Relaxed surfaces of Cu15Sb4BTe20 (I-4)

Miller indices refer to the conventional cell with roughly a = 13.4 Å, c = 12.0 Å. A slab's termination, or an adsorbate's site, needn't be the most stable one. Unless it was free, the lattice is the bulk crystal's, which may come from another functional.

A (211) slab with H2O added as an adsorbate (2 B, 30 Cu, 2 H, 1 O, 8 Sb and 40 Te atoms), relaxed in r2SCAN with the first 40 atoms held:
83
Lattice="11.2331 0 0 -1.8416 17.869 0 0 0 24.9424" pbc="T T F"
Te 8.315 7.385 5.494
Te 1.204 9.082 6.024
Te 5.071 10.049 6.309
Te 9.275 11.302 6.514
Sb 0.671 6.494 6.642
Cu 9.978 8.871 6.845
Cu 6.481 8.049 6.986
Te 5.18 14.636 6.986
Te 1.814 12.91 7.168
Cu 2.82 10.561 7.404
Te 9.351 15.323 7.352
Te 2.783 16.585 7.392
Cu 9.427 6.6 7.602
Sb 6.715 11.897 7.573
Cu -0.678 13.106 7.823
Te 0.966 1.871 7.908
Te 8.221 0.386 8.009
B 3.203 14.47 8.052
Cu 7.03 15.853 8.316
Te 4.787 2.862 8.383
Sb -0.036 17.117 8.47
Te 9.1 4.29 8.575
Cu 5.824 0.549 8.793
Cu 9.947 1.855 9.058
Te 5.57 7.317 9.187
Te 1.621 5.779 9.25
Cu 2.486 3.382 9.352
Te 9.694 8.571 9.453
Sb 6.519 4.681 9.585
Te 2.369 9.845 9.805
Cu 10.393 6.172 9.894
Cu 3.233 7.51 10.216
Te 2.987 13.822 10.203
Te 6.405 11.069 10.295
Te -0.881 12.553 10.309
Cu 7.343 8.674 10.412
Cu 0 10.187 10.696
Te 7.314 15.303 10.787
Cu 3.961 11.51 10.869
Cu 8.002 12.867 11.175
Cu 0.684 14.281 11.307
Te -0.061 16.714 11.261
Te 5.8 0.446 11.374
Te 9.718 1.434 11.578
Te 2.793 2.916 11.851
Sb 4.709 15.605 11.872
Cu 8.754 16.952 12.06
Te 10.214 5.88 12.327
Cu 3.432 0.489 12.41
Te 6.659 4.36 12.547
Te 3.035 6.843 12.681
Cu 7.484 1.848 12.805
Te 7.373 8.15 12.914
Sb 0.186 3.17 13.057
Te -0.011 9.619 13.144
Cu 4.15 4.558 13.34
B 8.152 5.992 13.302
Te 4.073 10.998 13.425
Cu 0.692 7.203 13.716
Te 8.131 12.243 13.678
Cu 1.619 11.367 13.758
Te 0.929 13.772 13.829
Cu 8.888 9.854 14.076
Cu 5.741 12.684 14.172
Sb 4.768 8.362 14.262
Te 8.807 16.478 14.572
Te 4.83 14.923 14.726
Cu 2.419 15.572 14.7
Te 3.516 0.044 14.915
Cu 6.364 16.855 14.967
Cu 1.084 0.338 15.192
Te 7.328 1.266 15.309
Cu 4.947 2.106 15.278
Sb 9.742 13.894 15.301
Cu 8.929 3.145 15.381
Te 8.471 5.594 15.524
Cu 1.485 4.629 15.849
Te 0.097 2.499 15.87
Te 3.941 4.298 15.851
Te -0.07 6.581 16.056
O 9.019 9.467 16.174
H 9.768 8.859 16.31
H 8.258 8.987 16.52

A (211) slab with H2O added as an adsorbate (2 B, 30 Cu, 2 H, 1 O, 8 Sb and 40 Te atoms), relaxed in r2SCAN with the first 41 atoms held:
83
Lattice="11.2331 0 0 -1.8416 17.869 0 0 0 24.9424" pbc="T T F"
Te -0.121 6.727 6.298
Cu 1.463 4.822 6.63
Te 0.11 2.661 6.721
Te 3.904 4.368 6.689
Te 8.443 5.665 6.777
Cu 8.896 3.227 6.949
Cu 4.955 2.171 7.121
Sb 9.76 13.993 7.115
Te 7.338 1.339 7.204
Cu 1.066 0.451 7.273
Cu 6.362 16.916 7.495
Te 3.495 0.149 7.558
Cu 2.398 15.685 7.746
Te 4.797 15.017 7.78
Te 8.81 16.566 7.871
Cu 5.664 12.744 8.232
Sb 4.855 8.323 8.262
Cu 0.684 7.314 8.64
Cu 1.716 11.478 8.603
Te 0.946 13.847 8.585
Cu 8.905 10.062 8.685
Te 8.066 12.395 8.711
B 8.164 5.942 9.014
Te 4.122 10.976 9.029
Cu 4.139 4.603 9.228
Te 0.051 9.779 9.225
Sb 0.169 3.211 9.54
Te 7.611 8.114 9.52
Cu 7.452 1.919 9.728
Te 2.998 6.816 9.773
Te 6.642 4.37 9.875
Te 10.199 5.926 9.973
Cu 3.412 0.456 10.103
Cu 8.747 16.992 10.402
Te 2.808 2.886 10.609
Sb 4.704 15.681 10.627
Te 9.662 1.441 10.9
Te 5.775 0.514 11.087
Cu 0.699 14.263 11.117
Te -0.08 16.687 11.175
Cu 8.002 12.867 11.268
Cu 4.028 11.468 11.581
Cu 0.042 10.21 11.717
Te 7.337 15.29 11.679
Cu 7.316 8.686 12.015
Te 3.037 13.812 12.078
Cu 3.134 7.497 12.248
Te 6.469 11.094 12.228
Te -0.84 12.548 12.151
Cu 10.274 6.072 12.522
Te 2.38 9.862 12.631
Sb 6.472 4.724 12.766
Te 9.687 8.57 12.912
Cu 2.393 3.327 13.109
Te 5.512 7.351 13.203
Te 1.546 5.788 13.328
Cu 9.891 1.84 13.389
Cu 5.798 0.569 13.65
Te 9.001 4.265 13.887
Te 4.751 2.899 14.031
Sb -0.074 17.103 13.975
Cu 7.01 15.852 14.136
B 3.179 14.431 14.263
Te 8.181 0.375 14.472
Te 0.899 1.843 14.562
Cu -0.694 13.096 14.633
Cu 9.391 6.609 14.766
Cu 2.776 10.563 15.044
Sb 6.672 11.831 14.968
Te 2.768 16.542 14.976
Te 9.325 15.303 15.102
Te 1.807 12.917 15.243
Te 5.134 14.6 15.388
Cu 9.951 8.861 15.54
Cu 6.135 7.759 15.611
H 4.654 5.412 15.915
Sb 0.576 6.531 15.903
Te 9.265 11.276 15.948
Te 4.99 9.965 16.157
O 4.739 6.156 16.529
Te 1.139 9.127 16.455
Te 8.25 7.384 16.857
H 5.171 5.782 17.305

A (211) slab with NH3 added as an adsorbate (2 B, 30 Cu, 3 H, 1 N, 8 Sb and 40 Te atoms), relaxed in r2SCAN with the first 40 atoms held:
84
Lattice="11.2331 0 0 -1.8416 17.869 0 0 0 24.9424" pbc="T T F"
Te 8.315 7.385 5.494
Te 1.204 9.082 6.024
Te 5.071 10.049 6.309
Te 9.275 11.302 6.514
Sb 0.671 6.494 6.642
Cu 9.978 8.871 6.845
Cu 6.481 8.049 6.986
Te 5.18 14.636 6.986
Te 1.814 12.91 7.168
Cu 2.82 10.561 7.404
Te 9.351 15.323 7.352
Te 2.783 16.585 7.392
Cu 9.427 6.6 7.602
Sb 6.715 11.897 7.573
Cu -0.678 13.106 7.823
Te 0.966 1.871 7.908
Te 8.221 0.386 8.009
B 3.203 14.47 8.052
Cu 7.03 15.853 8.316
Te 4.787 2.862 8.383
Sb -0.036 17.117 8.47
Te 9.1 4.29 8.575
Cu 5.824 0.549 8.793
Cu 9.947 1.855 9.058
Te 5.57 7.317 9.187
Te 1.621 5.779 9.25
Cu 2.486 3.382 9.352
Te 9.694 8.571 9.453
Sb 6.519 4.681 9.585
Te 2.369 9.845 9.805
Cu 10.393 6.172 9.894
Cu 3.233 7.51 10.216
Te 2.987 13.822 10.203
Te 6.405 11.069 10.295
Te -0.881 12.553 10.309
Cu 7.343 8.674 10.412
Cu 0 10.187 10.696
Te 7.314 15.303 10.787
Cu 3.961 11.51 10.869
Cu 8.002 12.867 11.175
Cu 0.686 14.281 11.306
Te -0.058 16.713 11.261
Te 5.807 0.448 11.374
Te 9.718 1.435 11.578
Te 2.796 2.914 11.851
Sb 4.71 15.606 11.874
Cu 8.755 16.954 12.058
Te 10.225 5.877 12.324
Cu 3.436 0.487 12.407
Te 6.661 4.366 12.547
Te 3.039 6.843 12.68
Cu 7.485 1.858 12.807
Te 7.397 8.156 12.916
Sb 0.188 3.166 13.051
Te -0.047 9.615 13.149
Cu 4.147 4.559 13.345
B 8.164 5.993 13.3
Te 4.072 10.996 13.426
Cu 0.696 7.211 13.716
Cu 1.611 11.346 13.736
Te 8.143 12.215 13.663
Te 0.942 13.76 13.823
Cu 8.884 9.823 14.213
Cu 5.756 12.677 14.156
Sb 4.785 8.359 14.25
Te 8.809 16.471 14.569
Te 4.841 14.911 14.731
Cu 2.429 15.56 14.702
Te 3.525 0.035 14.911
Cu 6.368 16.845 14.968
Cu 1.094 0.318 15.192
Te 7.34 1.257 15.307
Cu 4.96 2.091 15.284
Sb 9.744 13.887 15.273
Cu 8.934 3.141 15.374
Te 8.492 5.594 15.522
Te 0.1 2.477 15.865
Te 3.949 4.28 15.854
Cu 1.495 4.597 15.861
Te -0.039 6.557 16.053
N 8.903 9.508 16.239
H 9.62 8.82 16.471
H 8.026 9.149 16.601
H 9.118 10.353 16.756

A (211) slab with NH3 added as an adsorbate (2 B, 30 Cu, 3 H, 1 N, 8 Sb and 40 Te atoms), relaxed in r2SCAN with the first 41 atoms held:
84
Lattice="11.2331 0 0 -1.8416 17.869 0 0 0 24.9424" pbc="T T F"
Te -0.121 6.727 6.298
Cu 1.463 4.822 6.63
Te 0.11 2.661 6.721
Te 3.904 4.368 6.689
Te 8.443 5.665 6.777
Cu 8.896 3.227 6.949
Cu 4.955 2.171 7.121
Sb 9.76 13.993 7.115
Te 7.338 1.339 7.204
Cu 1.066 0.451 7.273
Cu 6.362 16.916 7.495
Te 3.495 0.149 7.558
Cu 2.398 15.685 7.746
Te 4.797 15.017 7.78
Te 8.81 16.566 7.871
Cu 5.664 12.744 8.232
Sb 4.855 8.323 8.262
Cu 0.684 7.314 8.64
Cu 1.716 11.478 8.603
Te 0.946 13.847 8.585
Cu 8.905 10.062 8.685
Te 8.066 12.395 8.711
B 8.164 5.942 9.014
Te 4.122 10.976 9.029
Cu 4.139 4.603 9.228
Te 0.051 9.779 9.225
Sb 0.169 3.211 9.54
Te 7.611 8.114 9.52
Cu 7.452 1.919 9.728
Te 2.998 6.816 9.773
Te 6.642 4.37 9.875
Te 10.199 5.926 9.973
Cu 3.412 0.456 10.103
Cu 8.747 16.992 10.402
Te 2.808 2.886 10.609
Sb 4.704 15.681 10.627
Te 9.662 1.441 10.9
Te 5.775 0.514 11.087
Cu 0.699 14.263 11.117
Te -0.08 16.687 11.175
Cu 8.002 12.867 11.268
Cu 4.036 11.47 11.58
Cu 0.066 10.226 11.713
Te 7.337 15.289 11.681
Cu 7.325 8.661 12.032
Te 3.04 13.812 12.093
Cu 3.145 7.505 12.242
Te 6.478 11.079 12.215
Te -0.84 12.554 12.155
Cu 10.257 6.094 12.519
Te 2.393 9.863 12.642
Sb 6.5 4.675 12.793
Te 9.707 8.603 12.933
Cu 2.399 3.318 13.1
Te 1.527 5.756 13.207
Te 5.521 7.304 13.237
Cu 9.895 1.876 13.382
Cu 5.797 0.544 13.647
Te 9.04 4.305 13.939
Te 4.742 2.864 14.037
Sb -0.055 17.125 13.974
Cu 7.012 15.876 14.131
B 3.178 14.41 14.286
Te 8.191 0.402 14.456
Te 0.898 1.86 14.564
Cu -0.685 13.137 14.628
Cu 9.291 6.699 14.721
Sb 6.629 11.894 14.932
Te 2.798 16.527 15.014
Cu 2.764 10.518 15.075
Te 9.334 15.344 15.091
Te 1.803 12.891 15.252
Cu 6.47 8.033 15.436
Te 5.132 14.638 15.409
Cu 9.798 8.958 15.532
H 3.788 6.707 15.73
H 3.556 5.093 15.925
Sb 0.948 6.352 15.915
Te 9.196 11.38 15.942
Te 5.023 9.992 16.168
N 3.27 6.011 16.267
Te 1.067 9.024 16.386
Te 8.327 7.339 16.909
H 3.543 6.098 17.241

A (211) slab (2 B, 30 Cu, 8 Sb and 40 Te atoms), relaxed in r2SCAN with the first 40 atoms held:
80
Lattice="11.2331 0 0 -1.8416 17.869 0 0 0 24.9424" pbc="T T F"
Te 8.315 7.385 5.494
Te 1.204 9.082 6.024
Te 5.071 10.049 6.309
Te 9.275 11.302 6.514
Sb 0.671 6.494 6.642
Cu 9.978 8.871 6.845
Cu 6.481 8.049 6.986
Te 5.18 14.636 6.986
Te 1.814 12.91 7.168
Cu 2.82 10.561 7.404
Te 9.351 15.323 7.352
Te 2.783 16.585 7.392
Cu 9.427 6.6 7.602
Sb 6.715 11.897 7.573
Cu -0.678 13.106 7.823
Te 0.966 1.871 7.908
Te 8.221 0.386 8.009
B 3.203 14.47 8.052
Cu 7.03 15.853 8.316
Te 4.787 2.862 8.383
Sb -0.036 17.117 8.47
Te 9.1 4.29 8.575
Cu 5.824 0.549 8.793
Cu 9.947 1.855 9.058
Te 5.57 7.317 9.187
Te 1.621 5.779 9.25
Cu 2.486 3.382 9.352
Te 9.694 8.571 9.453
Sb 6.519 4.681 9.585
Te 2.369 9.845 9.805
Cu 10.393 6.172 9.894
Cu 3.233 7.51 10.216
Te 2.987 13.822 10.203
Te 6.405 11.069 10.295
Te -0.881 12.553 10.309
Cu 7.343 8.674 10.412
Cu 0 10.187 10.696
Te 7.314 15.303 10.787
Cu 3.961 11.51 10.869
Cu 8.002 12.867 11.175
Cu 0.683 14.289 11.298
Te -0.064 16.72 11.262
Te 5.79 0.444 11.376
Te 9.706 1.427 11.569
Te 2.784 2.923 11.852
Sb 4.707 15.607 11.873
Cu 8.75 16.951 12.065
Te 10.211 5.882 12.334
Cu 3.424 0.497 12.413
Te 6.654 4.35 12.546
Te 3.046 6.845 12.683
Cu 7.48 1.846 12.798
Te 7.33 8.109 12.9
Sb 0.168 3.174 13.038
Te 0.058 9.607 13.155
Cu 4.146 4.558 13.34
B 8.151 5.971 13.314
Te 4.079 10.999 13.424
Cu 8.881 9.937 13.607
Cu 0.707 7.174 13.736
Te 8.088 12.309 13.703
Cu 1.636 11.396 13.784
Te 0.924 13.789 13.822
Cu 5.698 12.706 14.21
Sb 4.749 8.366 14.293
Te 8.805 16.503 14.581
Te 4.805 14.955 14.731
Cu 2.394 15.598 14.706
Te 3.5 0.071 14.921
Cu 6.359 16.869 14.973
Cu 1.068 0.381 15.193
Te 7.328 1.283 15.306
Cu 4.941 2.115 15.317
Sb 9.756 13.922 15.312
Cu 8.914 3.173 15.384
Te 8.461 5.623 15.542
Te 3.897 4.297 15.849
Cu 1.447 4.711 15.828
Te 0.09 2.549 15.858
Te -0.113 6.653 16.07

A (101) slab (1 B, 15 Cu, 4 Sb and 20 Te atoms), relaxed in r2SCAN with the first 16 atoms held:
40
Lattice="11.2331 0 0 -3.1305 10.7881 0 0 0 23.0254" pbc="T T F"
Te 7.314 0.487 9.844
Sb 4.704 1.541 10.141
Te 6.128 7.792 10.145
Cu 3.841 8.874 10.622
Te 8.7 4.359 10.914
Cu 6.363 5.4 11.027
Te -0.08 1.073 11.187
Cu 8.747 1.867 11.432
Te -0.492 8.145 11.419
Sb 7.943 9.121 11.89
Te 1.591 4.721 12.143
Cu -0.759 5.685 12.172
Cu 1.571 2.269 12.737
Te 3.934 1.292 12.871
Te 3.181 8.568 13.056
Cu 0.842 9.546 13.149
Te 7.256 10.712 7.061
Te -1.356 7.407 7.767
Sb 9.556 4.546 8.229
Te 0.954 3.605 8.287
Cu 7.717 8.645 8.345
Te -0.057 10.642 8.423
Cu 0.815 1.035 8.705
Cu 9.614 1.15 9.075
Te 2.157 7.625 9.109
B 0.041 8.454 9.248
Te 4.769 4.221 9.309
Cu 2.381 5.138 9.743
Cu 3.447 6.111 12.981
Te 5.69 5.206 13.513
Cu 5.806 2.74 13.567
Te 8.021 1.672 13.865
Cu 4.988 9.956 14.012
Cu 7.599 6.478 14.408
Te -1.258 5.85 14.696
Te 7.148 8.93 14.678
Te 0.958 2.031 15.229
Cu -2.018 10.31 15.164
Te -0.056 8.885 15.43
Sb 9.664 3.117 15.682

A (101) slab (1 B, 15 Cu, 4 Sb and 20 Te atoms), relaxed in r2SCAN with the first 21 atoms held:
40
Lattice="11.2331 0 0 -3.1305 10.7881 0 0 0 23.0254" pbc="T T F"
Te 7.256 10.712 5.811
Te -1.356 7.407 6.517
Te 0.954 3.605 7.037
Sb 9.556 4.546 6.979
Cu 7.717 8.645 7.095
Te -0.057 10.642 7.173
Cu 0.815 1.035 7.455
Cu 9.614 1.15 7.825
Te 2.157 7.625 7.859
B 0.041 8.454 7.998
Te 4.769 4.221 8.059
Cu 2.381 5.138 8.493
Te 7.314 0.487 8.594
Sb 4.704 1.541 8.891
Te 6.128 7.792 8.895
Cu 3.841 8.874 9.372
Te 8.7 4.359 9.664
Cu 6.363 5.4 9.777
Te -0.08 1.073 9.937
Cu 8.747 1.867 10.182
Te -0.492 8.145 10.169
Sb 7.943 9.082 10.664
Te 1.508 4.688 10.827
Cu -0.795 5.718 10.959
Te 3.776 1.223 11.581
Cu 1.44 2.319 11.62
Cu 3.346 6.193 11.583
Te 3.101 8.665 11.791
Cu 0.662 9.485 12.022
Te 5.544 5.186 12.215
Cu 5.636 2.705 12.272
Te 7.907 1.725 12.577
Cu 4.917 10.022 12.752
Cu 7.439 6.466 13.134
Te -1.417 5.838 13.442
Te 7.027 8.924 13.425
Cu -2.162 10.314 13.984
Te 0.817 2.035 14.07
Te -0.215 8.879 14.279
Sb 9.505 3.133 14.458

A (101) slab (1 B, 15 Cu, 4 Sb and 20 Te atoms), relaxed in r2SCAN with the first 19 atoms held:
40
Lattice="11.2331 0 0 -3.1305 10.7881 0 0 0 23.0254" pbc="T T F"
Sb 9.664 3.117 6.093
Te -0.056 8.885 6.346
Te 0.958 2.031 6.546
Cu -2.018 10.31 6.612
Te -1.258 5.85 7.08
Te 7.148 8.93 7.097
Cu 7.599 6.478 7.367
Cu 4.988 9.956 7.763
Te 8.021 1.672 7.911
Cu 5.806 2.74 8.209
Te 5.69 5.206 8.263
Cu 0.842 9.546 8.627
Te 3.181 8.568 8.719
Cu 3.447 6.111 8.794
Te 3.934 1.292 8.905
Cu 1.571 2.269 9.038
Te 1.591 4.721 9.632
Cu -0.759 5.685 9.603
Sb 7.943 9.121 9.886
Te -0.499 8.159 10.328
Cu 8.742 1.851 10.407
Te -0.013 1.098 10.567
Cu 6.262 5.295 10.758
Te 8.717 4.4 10.878
Cu 3.871 8.819 11.162
Sb 4.717 1.589 11.639
Te 6.158 7.733 11.641
Te 7.279 0.433 12.046
Cu 2.344 5.142 12.041
Te 4.733 4.235 12.53
B 0.053 8.47 12.499
Cu 9.626 1.107 12.651
Te 2.157 7.621 12.678
Cu 0.824 1.033 13.057
Te -0.036 10.658 13.333
Cu 7.728 8.626 13.425
Te 0.941 3.604 13.503
Sb 9.554 4.579 13.561
Te -1.328 7.431 14.006
Te 7.253 10.702 14.685

A (101) slab with H2O added as an adsorbate (1 B, 15 Cu, 2 H, 1 O, 4 Sb and 20 Te atoms), relaxed in r2SCAN with the first 21 atoms held:
43
Lattice="11.2331 0 0 -3.1305 10.7881 0 0 0 23.0254" pbc="T T F"
Te 7.256 10.712 5.811
Te -1.356 7.407 6.517
Te 0.954 3.605 7.037
Sb 9.556 4.546 6.979
Cu 7.717 8.645 7.095
Te -0.057 10.642 7.173
Cu 0.815 1.035 7.455
Cu 9.614 1.15 7.825
Te 2.157 7.625 7.859
B 0.041 8.454 7.998
Te 4.769 4.221 8.059
Cu 2.381 5.138 8.493
Te 7.314 0.487 8.594
Sb 4.704 1.541 8.891
Te 6.128 7.792 8.895
Cu 3.841 8.874 9.372
Te 8.7 4.359 9.664
Cu 6.363 5.4 9.777
Te -0.08 1.073 9.937
Cu 8.747 1.867 10.182
Te -0.492 8.145 10.169
Sb 7.941 9.088 10.679
Te 1.504 4.65 10.813
Cu -0.784 5.7 10.976
Cu 3.378 6.123 11.541
Cu 1.387 2.296 11.674
Te 3.202 8.592 11.815
Cu 0.843 9.442 11.84
Te 3.731 1.223 11.874
Te 5.57 5.13 12.198
Te 7.847 1.691 12.535
Cu 5.558 2.689 12.82
Cu 4.974 10.012 12.799
Cu 7.412 6.496 13.138
Te -1.482 5.728 13.441
Te 7.122 8.974 13.481
Cu -2.234 10.568 13.898
Te 0.697 2.272 14.133
Te 0.221 10.203 14.179
Sb 9.318 3.166 14.466
O 5.079 2.603 14.955
H 4.599 1.765 15.068
H 4.433 3.289 15.155

A (101) slab with H2O added as an adsorbate (1 B, 15 Cu, 2 H, 1 O, 4 Sb and 20 Te atoms), relaxed in r2SCAN with the first 19 atoms held:
43
Lattice="11.2331 0 0 -3.1305 10.7881 0 0 0 23.0254" pbc="T T F"
Sb 9.664 3.117 6.093
Te -0.056 8.885 6.346
Te 0.958 2.031 6.546
Cu -2.018 10.31 6.612
Te -1.258 5.85 7.08
Te 7.148 8.93 7.097
Cu 7.599 6.478 7.367
Cu 4.988 9.956 7.763
Te 8.021 1.672 7.911
Cu 5.806 2.74 8.209
Te 5.69 5.206 8.263
Cu 0.842 9.546 8.627
Te 3.181 8.568 8.719
Cu 3.447 6.111 8.794
Te 3.934 1.292 8.905
Cu 1.571 2.269 9.038
Te 1.591 4.721 9.632
Cu -0.759 5.685 9.603
Sb 7.943 9.121 9.886
Te -0.503 8.154 10.327
Cu 8.744 1.847 10.41
Te -0.013 1.098 10.569
Cu 6.276 5.298 10.747
Te 8.725 4.395 10.885
Cu 3.853 8.818 11.163
Te 6.147 7.734 11.599
Sb 4.707 1.585 11.655
Te 7.275 0.429 12.047
Cu 2.33 5.145 12.044
Te 4.732 4.267 12.516
B 0.028 8.459 12.503
Cu 9.631 1.058 12.648
Te 2.144 7.622 12.685
Cu 0.822 1.034 13.061
Te -0.058 10.636 13.348
Te 0.951 3.593 13.515
Sb 9.567 4.563 13.571
Cu 7.564 8.356 13.629
Te -1.327 7.4 14.01
H 6.097 6.117 14.671
Te 7.285 10.619 14.652
O 6.492 6.901 15.076
H 5.764 7.356 15.512

A (101) slab with H2O added as an adsorbate (1 B, 15 Cu, 2 H, 1 O, 4 Sb and 20 Te atoms), relaxed in r2SCAN with the first 19 atoms held:
43
Lattice="11.2331 0 0 -3.1305 10.7881 0 0 0 23.0254" pbc="T T F"
Sb 9.664 3.117 6.093
Te -0.056 8.885 6.346
Te 0.958 2.031 6.546
Cu -2.018 10.31 6.612
Te -1.258 5.85 7.08
Te 7.148 8.93 7.097
Cu 7.599 6.478 7.367
Cu 4.988 9.956 7.763
Te 8.021 1.672 7.911
Cu 5.806 2.74 8.209
Te 5.69 5.206 8.263
Cu 0.842 9.546 8.627
Te 3.181 8.568 8.719
Cu 3.447 6.111 8.794
Te 3.934 1.292 8.905
Cu 1.571 2.269 9.038
Te 1.591 4.721 9.632
Cu -0.759 5.685 9.603
Sb 7.943 9.121 9.886
Te -0.48 8.155 10.324
Cu 8.769 1.893 10.448
Te -0.002 1.075 10.522
Cu 6.153 5.273 10.778
Te 8.635 4.463 10.857
Cu 3.91 9.036 11.174
Te 6.12 7.73 11.529
Sb 4.843 1.473 11.586
Cu 2.133 5.116 12.097
Te 7.609 0.553 12.429
Te 4.536 4.127 12.439
B 0.103 8.491 12.489
Te 2.196 7.637 12.606
Cu 10.109 1.901 12.693
Cu 0.629 0.098 12.894
Te -0.028 10.644 13.28
Te 0.579 3.67 13.549
Cu 7.605 8.541 13.47
Sb 9.285 4.783 13.596
Te -1.345 7.566 14.002
Te 6.668 10.716 14.378
H 6.154 6.301 14.617
O 6.526 7.103 15.006
H 5.77 7.581 15.367

A (101) slab with H2O added as an adsorbate (1 B, 15 Cu, 2 H, 1 O, 4 Sb and 20 Te atoms), relaxed in r2SCAN with the first 21 atoms held:
43
Lattice="11.2331 0 0 -3.1305 10.7881 0 0 0 23.0254" pbc="T T F"
Te 7.256 10.712 5.811
Te -1.356 7.407 6.517
Te 0.954 3.605 7.037
Sb 9.556 4.546 6.979
Cu 7.717 8.645 7.095
Te -0.057 10.642 7.173
Cu 0.815 1.035 7.455
Cu 9.614 1.15 7.825
Te 2.157 7.625 7.859
B 0.041 8.454 7.998
Te 4.769 4.221 8.059
Cu 2.381 5.138 8.493
Te 7.314 0.487 8.594
Sb 4.704 1.541 8.891
Te 6.128 7.792 8.895
Cu 3.841 8.874 9.372
Te 8.7 4.359 9.664
Cu 6.363 5.4 9.777
Te -0.08 1.073 9.937
Cu 8.747 1.867 10.182
Te -0.492 8.145 10.169
Sb 7.943 9 10.785
Te 1.523 4.716 10.883
Cu -0.8 5.722 10.956
Cu 1.368 2.323 11.65
Cu 3.307 6.31 11.615
Te 3.764 1.331 11.661
Te 3.048 8.8 11.782
Cu 0.623 9.566 12.001
Te 5.594 5.466 12.23
Cu 5.549 2.968 12.317
Te 7.826 1.849 12.538
Cu 7.303 7.355 12.95
Cu 4.747 10.177 13.086
Te -1.695 6.191 13.286
Cu 8.127 9.846 13.839
Te 0.783 1.52 13.987
Te -0.803 8.739 13.973
Te 5.987 8.678 14.663
Sb 9.385 0.897 14.789
H 9.334 4.403 15.471
O 9.535 3.686 16.089
H -0.753 3.779 16.243

A (101) slab (1 B, 15 Cu, 4 Sb and 20 Te atoms), relaxed in r2SCAN with the first 21 atoms held:
40
Lattice="11.2331 0 0 -3.1305 10.7881 0 0 0 23.0254" pbc="T T F"
Te 7.256 10.712 5.811
Te -1.356 7.407 6.517
Te 0.954 3.605 7.037
Sb 9.556 4.546 6.979
Cu 7.717 8.645 7.095
Te -0.057 10.642 7.173
Cu 0.815 1.035 7.455
Cu 9.614 1.15 7.825
Te 2.157 7.625 7.859
B 0.041 8.454 7.998
Te 4.769 4.221 8.059
Cu 2.381 5.138 8.493
Te 7.314 0.487 8.594
Sb 4.704 1.541 8.891
Te 6.128 7.792 8.895
Cu 3.841 8.874 9.372
Te 8.7 4.359 9.664
Cu 6.363 5.4 9.777
Te -0.08 1.073 9.937
Cu 8.747 1.867 10.182
Te -0.492 8.145 10.169
Sb 7.941 9.087 10.68
Te 1.501 4.648 10.815
Cu -0.783 5.699 10.973
Cu 3.362 6.136 11.531
Cu 1.327 2.312 11.711
Te 3.18 8.603 11.814
Cu 0.823 9.459 11.84
Te 3.682 1.26 11.95
Te 5.566 5.181 12.216
Cu 5.642 2.712 12.38
Te 7.882 1.653 12.546
Cu 4.978 9.969 12.814
Cu 7.439 6.511 13.147
Te -1.466 5.721 13.44
Te 7.15 8.982 13.493
Cu -2.199 10.569 13.901
Te 0.679 2.268 14.177
Te 0.264 10.249 14.182
Sb 9.306 3.173 14.482

A (101) slab with NH3 added as an adsorbate (1 B, 15 Cu, 3 H, 1 N, 4 Sb and 20 Te atoms), relaxed in r2SCAN with the first 21 atoms held:
44
Lattice="11.2331 0 0 -3.1305 10.7881 0 0 0 23.0254" pbc="T T F"
Te 7.256 10.712 5.811
Te -1.356 7.407 6.517
Te 0.954 3.605 7.037
Sb 9.556 4.546 6.979
Cu 7.717 8.645 7.095
Te -0.057 10.642 7.173
Cu 0.815 1.035 7.455
Cu 9.614 1.15 7.825
Te 2.157 7.625 7.859
B 0.041 8.454 7.998
Te 4.769 4.221 8.059
Cu 2.381 5.138 8.493
Te 7.314 0.487 8.594
Sb 4.704 1.541 8.891
Te 6.128 7.792 8.895
Cu 3.841 8.874 9.372
Te 8.7 4.359 9.664
Cu 6.363 5.4 9.777
Te -0.08 1.073 9.937
Cu 8.747 1.867 10.182
Te -0.492 8.145 10.169
Sb 7.965 9.083 10.789
Te 1.504 4.697 10.922
Cu -0.836 5.734 11.012
Te 3.747 1.34 11.64
Cu 3.38 6.171 11.703
Te 3.061 8.67 11.76
Cu 1.296 2.311 11.888
Cu 0.677 9.582 11.929
Te 5.665 5.277 12.232
Te 7.816 1.612 12.532
Cu 5.525 2.775 12.854
Cu 4.781 9.964 13.025
Sb 10.27 3.031 13.155
Cu 7.175 7.046 13.308
Te -1.654 6.255 13.384
Cu 8.116 9.428 13.56
Te -0.653 8.802 13.959
Te 0.682 1.081 14.154
Te 5.993 8.708 14.726
H 3.906 2.721 14.925
N 4.917 2.664 14.857
H 5.198 1.804 15.314
H 5.298 3.434 15.395

A (101) slab with NH3 added as an adsorbate (1 B, 15 Cu, 3 H, 1 N, 4 Sb and 20 Te atoms), relaxed in r2SCAN with the first 19 atoms held:
44
Lattice="11.2331 0 0 -3.1305 10.7881 0 0 0 23.0254" pbc="T T F"
Sb 9.664 3.117 6.093
Te -0.056 8.885 6.346
Te 0.958 2.031 6.546
Cu -2.018 10.31 6.612
Te -1.258 5.85 7.08
Te 7.148 8.93 7.097
Cu 7.599 6.478 7.367
Cu 4.988 9.956 7.763
Te 8.021 1.672 7.911
Cu 5.806 2.74 8.209
Te 5.69 5.206 8.263
Cu 0.842 9.546 8.627
Te 3.181 8.568 8.719
Cu 3.447 6.111 8.794
Te 3.934 1.292 8.905
Cu 1.571 2.269 9.038
Te 1.591 4.721 9.632
Cu -0.759 5.685 9.603
Sb 7.943 9.121 9.886
Te -0.481 8.153 10.322
Te -0.001 1.071 10.53
Cu 8.774 1.892 10.453
Cu 6.15 5.285 10.778
Te 8.631 4.462 10.853
Cu 3.911 9.049 11.173
Te 6.126 7.748 11.526
Sb 4.821 1.478 11.589
Cu 2.141 5.129 12.093
Te 7.588 0.566 12.421
Te 4.537 4.134 12.439
B 0.1 8.506 12.485
Te 2.19 7.65 12.604
Cu 10.155 1.905 12.708
Cu -2.575 10.74 12.878
Te -0.072 10.651 13.268
Te 0.591 3.699 13.558
Sb 9.294 4.792 13.585
Cu 7.488 8.46 13.624
Te -1.369 7.582 13.987
Te 6.628 10.764 14.391
H 6.344 6.261 14.716
N 6.412 7.234 15.001
H 5.462 7.586 15.067
H 6.795 7.244 15.94
